Relaxed structures: amorphous SiO2/HfO2 with an oxide layer of 50% Ba and 50% Lu

Each slab has the added oxide between SiO2 below and HfO2 above. Learned potentials melted, quenched and relaxed it. DFT then relaxed only its middle, for up to 12 steps.

A slab (Ba4Hf24Lu4O106Si24), relaxed in r2SCAN:
162
Lattice="10.5 0 0 0 10.5 0 0 0 29" pbc="T T F"
O 0.461 9.756 5.065
O 0.655 1.933 5.17
O 9.621 7.134 5.26
O 3.019 0.403 5.498
O 9.746 4.379 5.564
Si 1.363 0.512 5.674
O 8.379 9.39 5.748
Si 9.87 8.713 5.758
Si 10.28 2.947 6.155
Si 9.252 5.818 6.208
O 5.738 10.232 6.178
O 7.651 5.815 6.613
O 3.642 8.702 6.616
Si 4.124 10.233 6.555
O 8.962 2.128 6.693
O 4.944 6.432 6.691
Si 7.14 9.61 6.805
O 2.16 6.698 7.154
O 0.056 8.493 7.211
O 1.25 0.537 7.291
Si 3.674 7.267 7.327
Si 6.43 6.566 7.406
O 0.745 3.134 7.471
O 6.796 8.162 7.469
O 10.139 5.967 7.564
Si 0.728 7.141 7.807
O 7.773 0.113 7.919
O 4.055 0.388 8.049
Si 8.644 1.46 8.145
Si 0.999 1.764 8.327
O 6.143 5.999 8.928
O 3.961 7.389 8.922
O 10.053 1.343 8.975
O 7.77 2.552 9.007
Si 3.185 0.349 9.423
O 2.194 1.704 9.418
O 0.807 7.112 9.4
O 2.161 9.593 9.64
Si 5.105 6.766 9.939
O 2.204 4.924 10.185
Si 7.915 3.299 10.446
O 8.715 4.715 10.352
Si 1.376 6.254 10.646
O 4.155 0.347 10.705
O 4.588 5.565 10.836
O 5.637 7.845 10.994
Si 1.6 8.984 11.062
O 6.55 3.689 11.194
O 8.672 7.366 11.23
O 0.014 9.175 11.189
O 4.082 3.082 11.276
Si 3.429 4.591 11.266
O 8.689 2.191 11.406
O 2.146 7.474 11.399
Si 9.024 5.801 11.532
O 0.189 5.783 11.649
Si 9.194 8.696 12.078
O 8.277 10.075 12.063
O 6.263 1.398 12.173
Si 5.492 2.882 12.153
O 2.311 9.854 12.243
Si 7.866 1.116 12.339
Si 3.859 10.436 12.272
Ba 1.411 2.446 12.435
O 2.699 4.798 12.657
Si 5.571 7.909 12.677
O 4.898 9.421 12.919
O 8.673 5.308 13.013
O 3.668 1.208 13.204
O 7.013 7.965 13.335
O 4.561 6.881 13.358
O 9.812 8.287 13.538
O 5.317 3.477 13.641
O 0.28 0.812 13.912
O 8.209 1.523 13.879
Lu 10.235 6.295 14.168
Lu 3.719 5.361 14.515
Si 9.662 1.622 14.708
O 10.076 3.202 14.851
O 2.774 3.377 15.017
Ba 7.393 4.277 15.125
Lu 4.067 1.779 15.17
O 1.625 5.968 15.197
Ba 1.201 9.316 15.254
Ba 7.359 9.427 15.303
O 9.218 6.253 15.93
O 5.374 5.71 16.003
O 9.282 0.878 16.079
O 5.797 0.961 16.052
Lu 1.169 3.994 16.101
O 2.681 0.519 16.206
O 3.132 4.649 17.548
O 0.579 2.496 17.739
O 7.509 5.144 17.749
O 7.373 7.707 17.687
O 7.569 2.481 17.836
O 0.43 5.132 17.831
Hf 5.777 6.314 17.782
O 0.536 7.665 17.801
O 0.447 10.394 17.844
O 4.01 2.108 17.881
O 3.894 7.405 17.865
O 7.575 10.398 17.887
Hf 2.144 1.092 18.022
Hf 5.937 1.207 17.991
Hf 9.188 6.33 17.955
Hf 9.244 1.055 18.144
Hf 2.131 6.27 18.245
O 5.452 10.035 19.066
O 5.497 4.845 19.188
O 2.459 10.02 19.235
Hf 3.819 3.66 19.267
Hf 7.408 3.81 19.342
Hf 7.467 8.938 19.323
Hf 0.466 8.978 19.333
Hf 0.411 3.759 19.428
Hf 4.008 8.714 19.422
O 9.183 4.888 19.562
O 9.243 10.099 19.639
O 9.169 7.607 19.692
O 2.167 2.329 19.796
O 9.285 2.348 19.796
O 5.77 2.385 19.803
O 2.148 4.928 19.797
O 5.775 7.582 19.818
O 2.173 7.584 19.862
O 0.46 3.49 21.48
O 3.957 3.491 21.477
O 7.459 3.492 21.477
O 0.463 8.743 21.473
O 3.961 8.741 21.475
O 7.463 8.743 21.474
O 0.459 0.963 21.673
O 3.959 0.964 21.67
O 7.462 0.966 21.672
O 0.457 6.214 21.674
O 3.961 6.215 21.673
O 7.458 6.214 21.672
Hf 2.209 2.078 21.961
Hf 5.71 2.079 21.959
Hf 9.211 2.079 21.963
Hf 2.209 7.328 21.957
Hf 5.71 7.33 21.959
Hf 9.207 7.328 21.96
Hf 0.458 4.742 23.064
Hf 3.959 4.742 23.062
Hf 7.457 4.742 23.062
Hf 0.46 9.99 23.061
Hf 3.959 9.992 23.059
Hf 7.46 9.993 23.059
O 2.209 3.446 23.434
O 5.709 3.446 23.432
O 9.211 3.447 23.434
O 2.209 8.697 23.428
O 5.712 8.698 23.43
O 9.21 8.697 23.431
O 2.21 0.637 23.487
O 5.709 0.638 23.484
O 9.209 0.639 23.489
O 2.209 5.888 23.485
O 5.709 5.888 23.486
O 9.206 5.888 23.488

A slab (Ba4Hf24Lu4O106Si24), relaxed in r2SCAN:
162
Lattice="10.5 0 0 0 10.5 0 0 0 29" pbc="T T F"
O 3.448 8.718 5.069
O 0.634 7.739 5.223
O 6.03 9.548 5.198
O 8.596 8.468 5.557
O 4.009 0.845 5.665
O 7.993 0.663 5.83
Si 2.166 7.961 5.794
Si 4.506 9.771 5.78
O 9.42 3.087 5.948
O 9.349 5.873 6.04
O 2.666 6.396 6.021
Si 7.485 9.611 5.971
O 3.148 3.468 6.132
Si 9.773 7.464 6.113
O 10.472 0.589 6.214
Si 9.185 1.55 6.508
Si 3.411 1.947 6.727
Si 2.521 4.906 6.729
Si 9.834 4.478 6.753
O 0.948 4.583 6.902
O 1.863 9.152 6.909
Si 1.078 0.036 7.27
O 2.069 1.305 7.386
O 4.611 9.432 7.377
O 7.209 9.273 7.534
O 10.144 7.732 7.689
O 4.399 2.02 8.025
O 8.902 1.745 8.108
O 3.348 5.159 8.086
O 9.188 4.302 8.242
Si 5.838 8.989 8.332
O 0.243 10.16 8.61
O 5.655 7.423 8.72
Si 10.192 8.695 8.984
Si 8.987 2.985 9.172
Si 4.734 1.088 9.351
O 5.587 10.192 9.4
O 8.765 9.058 9.63
Si 3.066 5.038 9.706
O 7.642 2.998 10.01
O 0.754 8.046 10.031
O 3.271 0.897 10.094
O 1.646 5.681 10.144
O 10.127 2.855 10.299
O 3.145 3.545 10.323
Si 5.478 6.889 10.284
O 5.489 1.977 10.441
O 4.305 5.811 10.361
O 9.499 6.309 10.713
O 6.856 6.183 10.752
Si 0.588 6.645 10.93
Si 6.962 2.04 11.144
Si 3.025 2.164 11.142
Si 8.577 9.681 11.128
O 7.615 0.507 11.193
O 5.016 8.127 11.266
O 1.503 1.965 11.624
Si 8.165 6.659 11.601
Si 0.172 2.903 11.833
O 7.947 8.283 11.825
Ba 1.913 9.716 11.838
O 9.905 9.936 11.956
O 0.468 4.373 12.374
O 3.821 1.808 12.499
O 6.884 2.803 12.523
O 0.848 7.093 12.466
Si 5.051 7.991 12.915
O 8.285 5.902 13.024
O 9.932 2.146 13.079
O 5.308 6.456 13.252
Lu 6.177 4.531 13.548
O 3.76 8.642 13.702
O 6.111 9.039 13.66
Lu 10.356 5.735 13.884
Ba 8.585 9.351 14.225
O 1.827 0.644 14.318
Hf 3.66 1.737 14.464
O 4.787 3.277 14.649
Hf 0.353 1.898 14.8
O 1.787 5.713 15.106
O 2.23 2.988 15.334
Ba 1.791 8.415 15.329
O 9.867 7.452 15.437
O 6.657 4.926 15.536
Hf 5.273 8.956 15.507
O 9.716 0.624 15.623
O 10.448 3.992 15.571
O 4.458 0.339 15.842
O 6.911 7.669 15.796
Si 1.551 4.379 15.928
Si 6.94 6.194 16.412
O 4.039 7.714 16.36
Ba 4.537 4.087 17.149
O 8.288 5.862 17.281
Hf 9.447 7.679 17.382
O 1.893 4.386 17.534
O 8.325 9.368 17.514
O 0.53 2.176 17.604
O 8.42 2.447 17.693
O 5.925 6.209 17.743
O 0.486 9.132 17.693
O 5.777 9.317 17.655
Lu 9.534 0.626 17.759
O 5.909 2.082 17.796
Lu 9.706 4.09 17.753
O 0.182 6.187 17.92
Hf 4.715 0.595 18.074
Hf 4.503 7.699 18.328
O 3.282 1.881 18.528
O 3.329 9.381 18.677
O 3.334 6.273 18.898
Hf 1.562 2.338 19.221
Hf 7.215 2.442 19.302
Hf 1.511 5.801 19.288
O 8.33 7.556 19.326
Hf 7.246 9.342 19.294
Hf 7.203 5.803 19.44
Hf 1.512 9.323 19.371
O 8.229 0.586 19.544
O 8.404 4.241 19.496
O 5.68 0.428 19.834
O 0.658 0.596 19.786
O 0.627 4.048 19.815
O 5.879 4.14 19.806
O 0.781 7.592 19.936
O 5.801 7.67 19.886
O 1.765 2.347 21.507
O 7.015 2.337 21.508
O 1.768 5.835 21.502
O 7.017 5.839 21.505
O 1.767 9.338 21.506
O 7.018 9.333 21.507
O 4.49 2.336 21.701
O 9.738 2.341 21.698
O 4.492 5.836 21.698
O 9.741 5.839 21.695
O 4.491 9.335 21.698
O 9.743 9.341 21.701
Hf 0.355 0.592 21.991
Hf 5.606 0.586 21.992
Hf 0.358 4.09 21.988
Hf 5.607 4.088 21.991
Hf 0.358 7.587 21.986
Hf 5.61 7.585 21.991
Hf 3.021 2.338 23.089
Hf 8.272 2.338 23.091
Hf 3.022 5.835 23.087
Hf 8.275 5.837 23.088
Hf 3.023 9.335 23.089
Hf 8.273 9.336 23.09
O 1.729 0.593 23.46
O 4.169 0.584 23.514
O 6.978 0.587 23.461
O 9.419 0.589 23.516
O 1.73 4.093 23.464
O 4.172 4.086 23.515
O 6.981 4.09 23.461
O 9.422 4.088 23.514
O 1.731 7.587 23.458
O 4.171 7.585 23.515
O 6.982 7.588 23.465
O 9.423 7.586 23.511

A slab (Ba4Hf24Lu4O106Si24), relaxed in r2SCAN:
162
Lattice="10.5 0 0 0 10.5 0 0 0 29" pbc="T T F"
O 0.962 0.732 5.129
O 6.463 9.793 5.076
O 8.982 10.395 5.136
O 8.366 7.775 5.314
O 3.79 0.089 5.357
O 9.45 2.54 5.377
O 7.145 3.904 5.457
Si 9.97 1.032 5.737
O 9.337 5.275 5.686
Si 7.912 9.303 5.655
O 4.889 5.607 5.76
O 4.597 8.189 5.804
Si 5.062 9.721 5.914
Si 2.286 0.317 5.993
O 4.737 3.018 6
Si 8.681 3.822 6.024
Si 5.747 4.28 6.191
Si 9.066 6.73 6.368
Si 4.341 6.861 6.665
O 0.046 7.358 6.698
O 1.889 9.407 6.705
O 2.49 1.681 6.867
O 2.732 6.909 7.01
Si 3.699 2.698 7.189
Si 1.471 7.931 7.262
O 7.829 9.237 7.288
O 9.979 0.842 7.353
O 5.452 10.163 7.453
O 8.748 3.639 7.644
O 8.011 6.479 7.628
O 3.157 4.156 7.73
O 6.177 4.528 7.742
O 5.326 6.929 7.974
Si 6.609 5.971 8.349
Si 6.807 9.943 8.343
O 4.516 2.015 8.408
O 0.675 4.201 8.368
O 1.28 8.218 8.802
O 7.739 0.703 8.865
Si 9.388 0.765 8.856
Si 9.669 3.634 8.965
Si 2.225 4.327 9.056
O 9.917 2.124 9.537
O 6.703 9.058 9.689
O 9.974 9.985 9.719
O 2.076 5.787 9.762
O 6.524 6.402 9.918
Si 4.568 2.495 10.001
O 3.101 3.379 10.094
O 8.608 4.263 10.078
Si 0.662 8.946 10.071
O 5.974 3.375 10.164
O 4.335 8.46 10.2
Si 5.863 7.844 10.395
O 1.939 9.667 10.792
Si 7.317 3.735 11.047
O 0.27 7.609 10.956
O 4.658 1.345 11.11
Si 1.49 6.482 11.109
Si 3.21 8.797 11.317
O 7.877 2.353 11.808
O 2.702 7.332 11.779
O 6.077 7.85 11.981
O 6.876 4.74 12.199
O 1.104 5.369 12.165
Ba 6.7 10.449 12.357
O 3.693 9.425 12.753
O 1.756 2.969 12.906
O 3.743 4.769 13.002
Si 2.153 4.509 13.126
Lu 5.545 6.071 13.099
Si 8.25 2.415 13.441
Ba 3.895 1.855 13.658
O 9.222 1.146 13.88
O 9.029 3.74 13.877
Si 3.425 8.7 14.234
O 6.87 2.057 14.256
O 4.152 7.269 14.476
Lu 0.384 2.663 14.578
O 1.6 4.863 14.632
O 6.808 6.639 14.713
Ba 9.475 7.728 14.775
O 1.934 8.409 14.8
O 7.43 9.569 15.135
O 1.889 1.345 15.169
O 4.16 9.727 15.246
Ba 7.2 4.288 15.773
Lu 5.912 8.237 15.785
Hf 2.394 6.356 15.871
Hf 8.386 0.624 16.032
O 10.101 9.772 16.229
O 9.538 2.363 16.305
Lu 2.171 10.238 16.357
O 3.788 5.114 16.492
O 0.478 6.506 16.503
O 6.686 1.248 17.242
O 3.147 7.381 17.517
O 3.596 0.837 17.642
O 5.994 7.284 17.631
O 8.712 7.652 17.789
O 8.508 4.392 17.914
O 8.963 0.48 18.032
O 5.658 4.032 17.998
Hf 5.083 2.125 18.232
Hf 4.653 5.89 18.188
Hf 10.052 9.176 18.227
Hf 10.039 2.688 18.256
O 0.653 4.299 18.334
Hf 10.043 5.895 18.261
O 1.553 9.531 18.35
O 0.927 1.471 18.788
O 0.509 7.404 19.169
O 6.456 9.442 19.306
Hf 7.32 7.627 19.391
Hf 2.439 7.812 19.437
Hf 7.546 0.545 19.483
Hf 2.577 0.696 19.456
Hf 7.299 4.184 19.55
O 6.39 2.231 19.723
O 6.224 5.898 19.683
O 3.787 2.241 19.832
O 3.537 6.141 19.814
O 8.868 2.53 19.888
O 8.77 5.927 19.93
O 8.959 9.376 19.945
O 3.512 9.421 19.98
O 2.405 0.677 21.591
O 7.658 0.683 21.576
O 2.406 4.167 21.598
O 7.658 4.179 21.577
O 2.408 7.665 21.59
O 7.66 7.677 21.574
O 4.929 0.679 21.774
O 10.183 0.679 21.786
O 4.931 4.177 21.78
O 10.184 4.177 21.789
O 4.932 7.675 21.77
O 10.186 7.68 21.781
Hf 3.811 2.427 22.076
Hf 9.067 2.429 22.068
Hf 3.813 5.925 22.075
Hf 9.069 5.929 22.064
Hf 3.815 9.425 22.068
Hf 9.07 9.429 22.066
Hf 1.151 0.675 23.177
Hf 6.399 0.68 23.159
Hf 1.149 4.174 23.181
Hf 6.402 4.18 23.162
Hf 1.15 7.674 23.175
Hf 6.402 7.679 23.157
O 7.689 2.433 23.534
O 2.441 5.924 23.55
O 7.69 5.933 23.529
O 2.442 9.421 23.538
O 7.689 9.43 23.526
O 2.442 2.42 23.555
O 5.25 2.429 23.596
O 10.498 2.426 23.605
O 5.251 5.932 23.596
O 10.498 5.929 23.602
O -0.001 9.427 23.603
O 5.251 9.429 23.589

A slab (Ba4Hf24Lu4O106Si24), relaxed in r2SCAN:
162
Lattice="10.5 0 0 0 10.5 0 0 0 30" pbc="T T F"
O 3.967 4.629 5.417
O 3.258 1.998 5.652
O 1.226 3.705 5.708
O 4.621 7.228 5.75
Si 2.859 3.557 6.012
O 6.643 5.344 6.08
Si 5.016 5.669 6.164
O 6.356 9.007 6.415
O 9.648 1.973 6.481
O 9.304 4.615 6.46
O 8.404 7.239 6.518
O 3.869 9.921 6.469
O 8.76 9.915 6.641
Si 10.417 3.417 6.691
Si 4.815 8.59 6.684
Si 8.084 5.656 6.845
Si 3.644 0.997 6.899
Si 7.81 8.662 7.046
Si 8.967 0.831 7.429
O 5.014 1.647 7.488
O 2.965 3.715 7.623
O 4.716 5.544 7.742
O 2.458 1.23 8.041
O 7.546 1.38 7.987
O 0.539 3.223 8.21
O 4.599 8.04 8.213
O 2.336 6.853 8.397
O 8.011 5.58 8.473
Si 6.07 1.26 8.635
Si 2.073 2.758 8.576
Si 3.93 6.607 8.64
O 9.85 0.458 8.724
O 7.625 8.585 8.68
O 5.637 10.237 9.003
O 10.43 6.488 9.197
O 0.984 8.976 9.289
Si 1.226 7.389 9.436
Si 8.938 6.108 9.744
Si 6.576 9.156 9.803
O 5.79 2.186 9.882
Si 0.232 10.266 9.888
O 2.247 3.077 10.142
O 4.012 6.154 10.184
O 1.269 0.793 10.615
O 9.037 4.834 10.729
O 5.834 8.072 10.727
O 8.635 7.352 10.778
O 7.576 9.846 10.887
O 1.697 7.12 10.986
O 10.035 9.642 11.2
Si 1.395 2.286 11.296
O 7.82 2.466 11.399
Si 6.19 2.585 11.389
Si 3.153 6.515 11.514
O 10.423 2.868 11.572
Si 8.671 8.836 11.573
Si 8.957 3.563 11.736
O 5.551 3.976 11.749
O 3.825 7.817 12.241
Si 5.492 7.995 12.358
O 5.468 1.529 12.464
O 2.844 5.326 12.515
O 2.27 2.236 12.632
O 5.703 9.502 12.945
Lu 3.965 3.607 13.063
Ba 10.347 6.387 13.077
O 8.725 8.552 13.12
Ba 2.536 10.017 13.078
O 8.687 4.098 13.216
O 6.082 6.858 13.249
Si 5.769 0.444 13.709
O 7.15 0.874 14.435
O 0.958 8.444 14.448
O 4.453 0.375 14.644
O 5.667 3.479 14.671
Lu 7.957 2.914 14.812
O 0.187 4.737 14.996
O 9.841 1.957 15.101
O 3.14 3.574 15.154
Ba 9.35 9.858 15.272
Hf 1.049 2.908 15.491
O 1.933 1.097 15.614
O 3.352 8.579 15.596
Ba 5.834 6.452 15.741
Si 1.768 8.217 15.838
Si 4.591 3.284 15.886
Hf 3.376 0.094 16.51
O 1.182 6.862 16.558
O 8.633 7.014 16.601
O 4.584 1.841 16.665
Hf 10.025 5.555 16.695
O 8.472 3.855 16.821
O 1.45 9.367 16.985
O 5.002 4.287 17.079
O 0.789 3.684 17.344
O 6.308 7.052 18.211
O 4.01 9.73 18.322
Hf 8.504 2.684 18.475
O 2.897 1.48 18.552
Lu 4.78 2.735 18.63
O 10.063 6.36 18.605
O 10.201 1.61 18.703
O 6.756 1.771 18.686
Hf 8.176 7.664 18.732
Lu 1.117 8.005 18.704
O 3.118 7.093 18.78
O 9.618 9.159 18.99
Hf 1.506 2.861 19.095
O 6.92 9.232 19.245
O 3.279 4.015 19.331
Hf 4.924 8.06 19.252
O 8.685 4.026 19.789
O 1.494 9.605 20.079
Hf 3.188 0.167 20.181
Hf 10.221 0.2 20.206
Hf 6.482 0.354 20.28
O 1.066 4.337 20.318
Hf 2.915 5.729 20.274
Hf 9.91 5.46 20.393
O 4.799 1.602 20.601
O 8.423 6.916 20.595
O 8.366 1.107 20.661
O 1.344 1.55 20.718
O 4.658 6.712 20.745
O 1.2 6.832 20.709
O 4.799 9.522 20.704
O 3.045 0.347 22.384
O 6.542 0.349 22.382
O 10.04 0.347 22.379
O 3.045 5.598 22.382
O 6.538 5.598 22.384
O 10.043 5.596 22.379
O 3.046 2.874 22.575
O 6.539 2.875 22.576
O 10.044 2.872 22.574
O 3.045 8.124 22.575
O 6.541 8.126 22.574
O 10.043 8.124 22.574
Hf 1.295 1.758 22.862
Hf 4.792 1.757 22.866
Hf 8.292 1.759 22.864
Hf 1.293 7.01 22.861
Hf 4.793 7.007 22.865
Hf 8.292 7.01 22.863
Hf 3.045 4.344 23.966
Hf 6.542 4.343 23.968
Hf 10.044 4.344 23.963
Hf 3.045 9.593 23.966
Hf 6.543 9.595 23.966
Hf 10.044 9.597 23.964
O 1.289 0.39 24.336
O 4.797 0.388 24.342
O 8.295 0.388 24.339
O 1.29 5.638 24.332
O 4.793 5.637 24.34
O 8.295 5.635 24.334
O 1.296 3.196 24.389
O 4.791 3.194 24.397
O 8.292 3.194 24.39
O 1.296 8.448 24.387
O 4.794 8.445 24.393
O 8.292 8.446 24.39

A slab (Ba4Hf24Lu4O106Si24), relaxed in r2SCAN:
162
Lattice="10.5 0 0 0 10.5 0 0 0 30" pbc="T T F"
O 2.502 4.258 5.377
O 5.231 5.897 5.599
O 10.445 3.09 5.795
Si 3.899 4.96 6.026
O 7.493 2.953 6.221
O 7.966 6.501 6.256
Si 1.437 3.488 6.39
O 4.702 3.563 6.354
Si 9.06 3.06 6.736
Si 6.396 6.218 6.743
O 0.376 6.528 6.769
O 3.147 6.063 6.999
O 2.119 2.193 7.054
Si 6.14 3.351 7.103
Si 9.309 6.097 7.139
O 9.16 4.525 7.38
O 5.918 7.503 7.599
O 1.319 4.409 7.75
O 6.425 4.864 7.68
Si 1.668 5.991 7.689
O 9.197 1.808 7.769
O 5.834 2.175 8.173
O 5.696 10.062 8.337
O 3.481 0.656 8.419
Si 2.323 1.757 8.607
O 9.209 6.753 8.587
Si 5.029 0.92 8.837
Si 6.169 8.598 8.758
O 7.749 8.847 8.95
O 0.892 1.212 9.128
O 1.892 6.64 9.169
Si 9.854 1.72 9.252
O 3.101 2.859 9.607
Si 8.744 7.805 9.66
O 9.762 3.194 9.946
O 5.555 8.042 10.152
O 9.181 0.698 10.313
O 9.932 8.684 10.259
O 4.9 1.234 10.444
Si 1.432 6.327 10.698
O 10.409 5.676 10.796
Si 4.137 2.61 10.928
O 7.936 7.116 10.873
Si 9.757 4.213 11.212
O 1.768 7.794 11.247
Si 9.629 9.942 11.231
Si 6.411 7.338 11.336
O 5.472 3.469 11.418
O 2.356 5.258 11.524
O 8.174 4.308 11.726
O 5.858 5.879 11.689
O 3.028 2.791 12.124
Si 6.559 4.457 12.148
O 0.484 10.067 12.104
O 0.366 3.661 12.318
O 8.472 9.646 12.317
Si 1.372 8.711 12.518
Si 1.999 4.007 12.567
O 6.279 8.209 12.687
O 2.828 9.372 12.908
O 6.281 0.391 13.155
Si 7.099 9.543 13.207
O 0.711 7.71 13.541
O 6.452 4.542 13.768
Ba 3.901 6.704 13.949
O 2.266 4.498 14.065
Si 2.979 10.069 14.381
O 3.595 1.016 14.59
Ba 9.628 0.46 14.783
O 7.431 9.355 14.805
O 1.464 9.924 14.976
O 4.052 9.058 15.108
Lu 5.593 0.279 15.207
Si 7.209 4.941 15.245
Ba 10.402 6.059 15.197
O 7.76 6.46 15.282
O 8.49 3.938 15.432
O 5.933 1.963 16.224
O 2.162 7.513 16.15
Ba 3.736 3.076 16.297
O 10.141 8.629 16.296
Si 1.219 8.864 16.288
O 6.128 4.606 16.42
O 5.437 7.136 16.817
Lu 7.338 8.153 16.757
O 9 1.045 17.023
Lu 7.634 2.726 17.056
O 5.588 9.755 17.142
Hf 3.952 8.404 17.199
O 2.188 9.74 17.295
Lu 5.713 5.595 18.511
O 7.753 6.769 18.473
O 3.555 6.891 18.613
O 3.905 1.422 18.683
O 3.741 4.264 18.694
O 7.592 9.414 18.727
O 0.577 1.504 18.765
O 7.631 4.144 18.763
O 0.415 4.261 18.83
O 0.402 6.737 18.843
Hf 9.231 0.375 18.947
O 7.253 1.495 18.853
O 3.958 9.386 19.032
O 0.324 9.541 18.993
Hf 5.653 0.232 19.113
Hf 2.128 0.244 19.202
Hf 9.225 5.533 19.279
Hf 2.089 5.559 19.272
O 5.705 7.032 20.198
Hf 0.452 2.838 20.335
Hf 3.945 2.901 20.306
Hf 7.472 8.153 20.331
O 9.175 1.782 20.435
Hf 7.322 2.89 20.411
Hf 0.362 8.158 20.409
Hf 3.934 7.986 20.463
O 5.578 1.705 20.615
O 2.226 1.756 20.63
O 5.673 4.234 20.714
O 2.158 6.94 20.735
O 9.13 6.955 20.69
O 2.17 4.269 20.826
O 2.149 9.485 20.83
O 5.782 9.519 20.795
O 9.117 9.506 20.842
O 9.175 4.268 20.857
O 0.42 3.108 22.491
O 3.917 3.108 22.492
O 7.42 3.11 22.491
O 0.421 8.358 22.493
O 3.919 8.358 22.494
O 7.423 8.359 22.494
O 0.424 0.384 22.687
O 3.923 0.384 22.688
O 7.424 0.385 22.685
O 0.426 5.635 22.688
O 3.924 5.634 22.688
O 7.425 5.637 22.685
Hf 2.174 4.52 22.977
Hf 5.674 4.521 22.975
Hf 9.174 4.522 22.975
Hf 2.173 9.77 22.979
Hf 5.673 9.772 22.977
Hf 9.173 9.771 22.978
Hf 0.424 1.857 24.075
Hf 3.924 1.857 24.076
Hf 7.425 1.858 24.074
Hf 0.426 7.106 24.078
Hf 3.926 7.105 24.078
Hf 7.426 7.106 24.077
O 5.671 3.151 24.447
O 9.171 3.151 24.447
O 5.672 8.401 24.449
O 2.175 0.709 24.502
O 5.676 0.71 24.501
O 9.174 0.709 24.501
O 2.17 3.15 24.451
O 2.177 5.958 24.503
O 5.677 5.96 24.501
O 9.175 5.96 24.501
O 2.171 8.4 24.453
O 9.174 8.401 24.451

A slab (Ba4Hf24Lu4O106Si24), relaxed in r2SCAN:
162
Lattice="10.5 0 0 0 10.5 0 0 0 29" pbc="T T F"
O 4.016 4.548 5.1
O 1.372 5.433 5.219
O 9.2 5.596 5.172
O 5.059 8.904 5.181
O 6.581 5.103 5.306
O 3.246 7.139 5.279
O 7.426 7.683 5.345
O 7.062 10.428 5.418
O 5.934 2.507 5.463
O 8.515 2.015 5.567
O 2.529 9.743 5.558
O 0.161 3.307 5.74
Si 2.9 5.617 5.687
Si 5.436 4.038 5.771
Si 7.759 6.128 5.754
Si 6.535 8.962 5.847
O 0.315 0.647 5.87
Si 0.003 4.905 5.893
Si 3.629 8.592 5.851
Si 7.073 1.446 5.997
Si 9.963 1.967 6.269
Si 1.467 10.311 6.643
O 2.956 5.472 7.312
O 5.168 4.098 7.386
O 7.894 6.068 7.365
O 0.84 8.974 7.361
O 10.377 5.223 7.492
O 3.792 8.636 7.487
O 6.391 8.9 7.486
O 7.075 1.338 7.616
O 2.117 0.875 7.716
O 5.305 6.587 7.846
O 9.82 1.981 7.89
Si 4.356 5.309 8.111
O 4.625 1.343 8.195
Si 5.158 8.145 8.228
Si 9.157 5.873 8.345
O 9.176 9.893 8.433
Si 10.374 8.81 8.662
Si 9.045 0.946 8.937
Si 3.159 1.354 8.854
O 9.715 7.33 8.86
Si 6.183 1.617 9.083
O 2.835 2.883 9.393
O 6.464 3.226 9.464
O 8.755 4.812 9.528
O 3.997 5.381 9.723
O 7.63 0.989 9.772
O 6.516 5.841 9.947
O 5.09 8.018 9.852
O 0.712 9.265 9.984
O 3.168 0.275 10.093
O 10.052 1.113 10.217
Si 7.285 4.43 10.194
Si 5.161 6.482 10.504
Si 3.073 3.981 10.586
O 5.479 1.037 10.786
Si 0.228 10.403 11.086
O 1.793 4.652 11.187
Si 4.126 0.323 11.388
O 4.23 3.618 11.565
O 7.39 4.174 11.772
O 1.321 0.789 11.862
Ba 7.363 9.57 11.864
O 5.01 6.422 12.043
Ba 10.155 3.389 12.098
O 9.802 9.629 12.097
O 4.383 9.417 12.163
O 8.119 7.123 12.526
Lu 5.856 2.786 12.629
O 3.683 1.268 12.651
O 7.891 1.667 12.935
Si 2.092 1.212 13.235
Hf 6.667 6.29 13.413
Ba 0.161 7.621 13.375
O 2.932 7.582 13.552
Si 4.189 8.54 13.612
O 1.675 2.655 13.715
Ba 2.925 4.974 13.839
O 5.572 4.446 13.889
O 5.771 8.075 13.922
O 0.069 5.181 14.132
O 1.832 10.491 14.249
Si 7.73 1.574 14.527
O 6.15 1.911 14.794
O 4.059 9.484 14.942
O 7.616 5.634 15.083
O 7.954 0.053 15.169
O 8.686 2.504 15.482
Lu 9.378 4.59 15.656
Lu 6.092 4.388 15.945
Lu 5.88 10.122 15.942
Hf 2.502 10.367 16.13
O 4.606 5.878 16.211
O 0.653 0.921 16.452
O 4.139 0.935 16.481
Hf 9.047 0.529 17
O 0.017 4.058 17.346
O 5.656 8.555 17.449
O 2.824 8.845 17.43
O 9.651 9.226 17.506
O 5.783 3.057 17.655
Hf 4.166 7.061 17.701
O 7.115 0.213 17.789
O 2.802 3.355 17.767
Hf 0.932 2.325 17.893
O 7.737 4.853 17.884
Hf 4.229 1.944 18.225
O 9.61 1.76 18.438
O 2.417 6.262 18.358
O 2.306 0.845 18.467
O 4.832 5.675 19.027
O 9.809 6.329 18.962
Hf 9.509 4.411 19.109
Hf 6.311 4.266 19.197
Hf 9.755 8.228 19.177
Hf 6.203 9.511 19.166
Hf 2.856 4.674 19.329
O 4.657 0.351 19.351
Hf 2.832 9.623 19.37
O 0.987 3.542 19.727
O 4.417 8.365 19.741
O 4.444 3.252 19.847
O 7.873 8.514 19.805
O 1.092 8.666 19.829
O 7.958 3.368 19.913
O 2.73 4.527 21.456
O 6.232 4.529 21.456
O 9.73 4.527 21.455
O 2.729 9.78 21.468
O 6.232 9.778 21.466
O 9.728 9.779 21.471
O 2.73 1.999 21.655
O 6.228 2 21.656
O 9.729 2 21.657
O 2.73 7.253 21.66
O 6.229 7.252 21.659
O 9.73 7.252 21.661
Hf 0.98 3.114 21.937
Hf 4.479 3.113 21.939
Hf 7.978 3.114 21.938
Hf 0.98 8.367 21.953
Hf 4.481 8.365 21.95
Hf 7.98 8.366 21.951
Hf 2.729 0.53 23.05
Hf 6.229 0.528 23.049
Hf 2.729 5.775 23.042
Hf 6.229 5.775 23.042
Hf 9.729 5.774 23.042
Hf 9.728 0.532 23.051
O 0.979 4.479 23.412
O 4.481 4.479 23.413
O 7.982 4.48 23.412
O 0.981 9.733 23.427
O 4.484 9.731 23.424
O 7.978 9.733 23.427
O 0.98 1.675 23.467
O 4.478 1.673 23.47
O 7.977 1.675 23.468
O 0.98 6.92 23.471
O 4.478 6.919 23.472
O 7.977 6.92 23.471
